Relaxed structures: RuAl(110) on CaF2(111) (fluorite structure)

The metal film is strained to fit the substrate, and the learned potential PET-MAD placed it. DFT then relaxed the substrate's upper half and the film's two nearest planes, with the rest of the film rigid.

The substrate's slab alone (24 Ca and 48 F atoms), relaxed in r2SCAN+rVV10:
72
Lattice="7.6596 6.6334 0 -7.6596 6.6334 0 0 0 27.5339" pbc="T T F"
F 0.004 2.212 5.5
F -5.74 5.528 5.5
F -1.91 5.528 5.5
F 1.919 5.528 5.5
F 5.749 5.528 5.5
F -3.825 8.845 5.5
F 0.004 8.845 5.5
F 3.834 8.845 5.5
Ca -3.829 4.42 6.313
Ca 0.001 4.42 6.313
Ca 3.831 4.42 6.313
Ca -5.743 7.737 6.313
Ca -1.914 7.737 6.313
Ca 1.916 7.737 6.313
Ca 5.746 7.737 6.313
Ca 0.001 11.054 6.313
F -1.913 3.316 7.116
F 1.917 3.316 7.116
F -7.657 6.633 7.116
F -3.827 6.633 7.116
F 0.002 6.633 7.116
F 3.832 6.633 7.116
F -1.912 9.95 7.116
F 1.917 9.95 7.116
F -3.829 4.422 8.659
F 0.001 4.422 8.659
F 3.83 4.422 8.659
F -5.744 7.739 8.659
F -1.914 7.739 8.659
F 1.916 7.739 8.659
F 5.745 7.739 8.659
F 0.001 11.056 8.659
Ca 0 0 9.454
Ca -1.915 3.317 9.454
Ca 1.915 3.317 9.454
Ca -3.83 6.633 9.454
Ca 0 6.633 9.454
Ca 3.83 6.633 9.454
Ca -1.915 9.95 9.454
Ca 1.915 9.95 9.454
F 0 2.211 10.252
F -5.745 5.528 10.252
F -1.915 5.528 10.252
F 1.915 5.528 10.252
F 5.745 5.528 10.252
F -3.83 8.845 10.252
F 0 8.845 10.252
F 3.83 8.845 10.252
F -1.917 3.314 11.797
F 1.913 3.314 11.797
F -3.831 6.631 11.797
F -0.002 6.631 11.797
F 3.828 6.631 11.797
F 7.658 6.631 11.797
F -1.917 9.947 11.797
F 1.913 9.947 11.797
Ca -0.004 2.21 12.597
Ca -5.749 5.526 12.597
Ca -1.919 5.526 12.597
Ca 1.91 5.526 12.597
Ca 5.74 5.526 12.597
Ca -3.834 8.843 12.597
Ca -0.005 8.843 12.597
Ca 3.825 8.843 12.597
F -3.834 4.42 13.413
F -0.004 4.42 13.413
F 3.826 4.42 13.413
F -5.748 7.736 13.413
F -1.919 7.736 13.413
F 1.911 7.736 13.413
F 5.741 7.736 13.413
F -0.004 11.053 13.413

The strained film alone (32 Al and 32 Ru atoms), relaxed in r2SCAN+rVV10:
64
Lattice="7.6596 6.6334 0 -7.6596 6.6334 0 0 0 27.5339" pbc="T T F"
Ru -0.735 1.013 15.637
Ru -4.565 4.33 15.637
Ru -1.692 5.159 15.637
Ru 1.18 5.988 15.637
Ru 4.053 6.817 15.637
Ru -5.522 8.475 15.637
Ru -2.65 9.305 15.637
Ru 0.223 10.134 15.637
Al -2.65 2.671 15.653
Al 0.223 3.501 15.653
Al 3.095 4.33 15.653
Al -6.48 5.988 15.653
Al -3.607 6.817 15.653
Al -0.735 7.646 15.653
Al 2.138 8.476 15.653
Al -1.692 11.792 15.653
Al 0.701 1.427 17.722
Ru -1.214 3.085 17.729
Ru 1.659 3.914 17.729
Al -3.129 4.743 17.722
Ru 4.531 4.743 17.729
Al -0.256 5.572 17.722
Ru -5.043 6.402 17.729
Al 2.616 6.402 17.722
Ru -2.171 7.231 17.729
Al 5.489 7.231 17.722
Ru 0.701 8.06 17.729
Al -4.086 8.889 17.722
Ru 3.574 8.889 17.729
Al -1.214 9.718 17.722
Al 1.659 10.548 17.722
Ru -0.256 12.206 17.729
Ru -0.735 1.012 19.802
Al -2.65 2.671 19.802
Al 0.223 3.5 19.802
Ru -4.565 4.329 19.802
Al 3.095 4.329 19.802
Ru -1.692 5.158 19.802
Al -6.48 5.987 19.802
Ru 1.18 5.987 19.802
Al -3.607 6.816 19.802
Ru 4.052 6.816 19.802
Al -0.735 7.646 19.802
Ru -5.522 8.475 19.802
Al 2.137 8.475 19.802
Ru -2.65 9.304 19.802
Ru 0.222 10.133 19.802
Al -1.692 11.792 19.802
Al 0.701 1.427 21.907
Ru -1.214 3.085 21.907
Ru 1.659 3.914 21.907
Al -3.129 4.744 21.907
Ru 4.531 4.744 21.907
Al -0.256 5.573 21.907
Ru -5.044 6.402 21.907
Al 2.616 6.402 21.907
Ru -2.171 7.231 21.907
Al 5.488 7.231 21.907
Ru 0.701 8.06 21.907
Al -4.086 8.889 21.907
Ru 3.574 8.889 21.907
Al -1.214 9.719 21.907
Al 1.659 10.548 21.907
Ru -0.256 12.206 21.907
